Relaxed structures: Fm-3m Pd(110) on F-43m SiC(110)

4 cells of Pd(110) on 3 of SiC(110), with [1-10] along [1-1-2]; the film is strained by −3.3% and −3.3% in the plane and +4.6% along its normal. The learned potential PET-MAD placed the film on the substrate, for up to three pairs of terminations. DFT then relaxed up to 6 Å on each side of the interface, with the rest of the substrate held and the rest of the film rigid, and the same atoms of each slab alone.

The interface (C36Pd36Si36), relaxed in r2SCAN+rVV10:
108
Lattice="3.0762 4.3503 0 -6.1523 4.3503 0 0 0 43.2" pbc="T T F"
C -0.002 1.129 6.554
C -3.079 5.479 6.554
C -0.002 5.479 6.554
Si -1.542 1.952 6.791
Si -4.618 6.303 6.791
Si -1.542 6.303 6.791
Si -0.001 0.003 8.023
Si -3.077 4.353 8.023
Si -0.001 4.353 8.023
C -4.616 3.291 8.06
C -1.54 3.291 8.06
C 1.536 3.291 8.06
C -0.002 1.084 9.605
Si -1.539 2.173 9.631
Si 1.537 2.173 9.631
C -3.078 5.435 9.605
C -0.002 5.435 9.605
Si -1.539 6.523 9.631
Si -0.001 0.002 11.145
C -4.616 3.267 11.149
C -1.54 3.267 11.149
C 1.536 3.267 11.149
Si -3.077 4.353 11.145
Si -0.001 4.353 11.145
C 0 1.088 12.684
Si -1.538 2.175 12.684
Si 1.538 2.175 12.684
C -3.076 5.438 12.684
C 0 5.438 12.684
Si -1.538 6.525 12.684
Si 0 0 14.222
C -4.614 3.263 14.222
C -1.538 3.263 14.222
C 1.538 3.263 14.222
Si -3.076 4.35 14.222
Si 0 4.35 14.222
C 0 1.088 15.76
Si -1.538 2.175 15.76
Si 1.538 2.175 15.76
C -3.076 5.438 15.76
C 0 5.438 15.76
Si -1.538 6.525 15.76
Si 0 0 17.298
C -4.614 3.263 17.298
C -1.538 3.263 17.298
C 1.538 3.263 17.298
Si -3.076 4.35 17.298
Si 0 4.35 17.298
C -0.004 1.092 18.836
Si -1.544 2.177 18.843
Si 1.535 2.179 18.847
C -3.079 5.44 18.833
C -0.004 5.437 18.833
Si -1.54 6.524 18.828
C -1.543 3.263 20.389
C 1.533 3.271 20.392
Si -3.089 4.348 20.361
Si -0.002 4.345 20.372
Si 3.072 4.351 20.37
C -1.547 7.613 20.357
C 0.01 1.092 21.91
Si -1.539 2.151 21.946
C 0.001 5.45 21.883
C -3.113 5.491 21.891
Si -1.538 6.501 21.881
Si 1.514 2.218 21.972
C -1.548 3.344 23.348
Si -3.123 4.271 23.258
Si -6.064 4.315 23.422
C -1.512 7.552 23.38
C 1.486 3.353 23.498
Si -0.061 4.404 23.453
Pd 0.8 1.742 24.979
Pd -0.8 6.187 24.981
Pd -2.234 3.919 25.311
Pd 2.22 3.967 25.47
Pd -3.055 6.137 26.645
Pd -1.506 1.83 26.724
Pd -4.616 3.998 26.659
Pd -0.03 4.053 26.721
Pd 0.797 1.833 28.101
Pd -2.32 4.013 28.125
Pd -0.782 6.203 28.117
Pd 2.328 4.002 28.165
Pd -1.536 1.841 29.56
Pd -4.602 4.001 29.569
Pd 0.002 4.008 29.559
Pd -3.073 6.178 29.566
Pd 0.773 1.829 31.003
Pd -2.304 4.004 31.003
Pd 2.311 4.004 31.003
Pd -0.765 6.179 31.003
Pd -1.535 1.828 32.421
Pd -4.611 4.003 32.421
Pd 0.004 4.003 32.421
Pd -3.073 6.179 32.421
Pd 0.774 1.831 33.863
Pd -2.302 4.006 33.863
Pd 2.312 4.006 33.863
Pd -0.764 6.181 33.863
Pd -1.533 1.829 35.323
Pd -4.609 4.004 35.323
Pd 0.006 4.004 35.323
Pd -3.071 6.179 35.323
Pd 0.775 1.826 36.696
Pd -2.301 4.001 36.696
Pd 2.313 4.001 36.696
Pd -0.763 6.177 36.696

The strained slab of Fm-3m Pd(110) alone (Pd36), relaxed in r2SCAN+rVV10:
36
Lattice="3.0762 4.3503 0 -6.1523 4.3503 0 0 0 25.6" pbc="T T F"
Pd 0.741 1.859 7.111
Pd -2.336 4.034 7.111
Pd 2.279 4.034 7.111
Pd -0.797 6.209 7.111
Pd -1.567 1.859 8.482
Pd -4.643 4.034 8.482
Pd -0.029 4.034 8.482
Pd -3.105 6.209 8.482
Pd 0.739 1.859 9.93
Pd -2.337 4.034 9.93
Pd 2.277 4.034 9.93
Pd -0.799 6.209 9.93
Pd -1.568 1.859 11.374
Pd -4.644 4.034 11.374
Pd -0.03 4.034 11.374
Pd -3.106 6.209 11.374
Pd 0.739 1.859 12.803
Pd -2.337 4.035 12.803
Pd 2.277 4.034 12.803
Pd -0.799 6.21 12.803
Pd -1.568 1.859 14.22
Pd -4.644 4.034 14.22
Pd -0.03 4.034 14.22
Pd -3.106 6.209 14.22
Pd 0.741 1.861 15.663
Pd -2.335 4.036 15.663
Pd 2.279 4.036 15.663
Pd -0.797 6.211 15.663
Pd -1.566 1.859 17.123
Pd -4.642 4.034 17.123
Pd -0.028 4.034 17.123
Pd -3.104 6.209 17.123
Pd 0.742 1.857 18.496
Pd -2.334 4.032 18.496
Pd 2.28 4.032 18.496
Pd -0.796 6.207 18.496
